Relaxed structures: BaHfAu2Ga2

In BaHfAu2Ga2, every Ba atom was replaced by Sr or La. Each began in the structure of BaHfAu2Ga2, and the atoms and the lattice relaxed within its symmetry.

BaHfAu2Ga2 (P-6m2), relaxed in SCAN+rVV10 (VASP):
{"group": "P-6m2", "cell": {"a": 4.413, "c": 7.859}, "sites": [["Au", "2h", "1/3", "2/3", 0.3125], ["Ba", "1a", 0, 0, 0], ["Ga", "2i", "2/3", "1/3", 0.323], ["Hf", "1b", 0, 0, 0.5]]}

SrHfAu2Ga2 (P-6m2), relaxed in PBEsol (our DFT code):
{"group": "P-6m2", "cell": {"a": 4.434, "c": 7.378}, "sites": [["Au", "2h", "1/3", "2/3", 0.2979], ["Ga", "2i", "2/3", "1/3", 0.3117], ["Hf", "1b", 0, 0, 0.5], ["Sr", "1a", 0, 0, 0]]}

LaHfAu2Ga2 (P-6m2), relaxed in SCAN+rVV10 (VASP):
{"group": "P-6m2", "cell": {"a": 4.392, "c": 7.271}, "sites": [["Au", "2h", "1/3", "2/3", 0.2953], ["Ga", "2i", "2/3", "1/3", 0.3031], ["Hf", "1b", 0, 0, 0.5], ["La", "1a", 0, 0, 0]]}
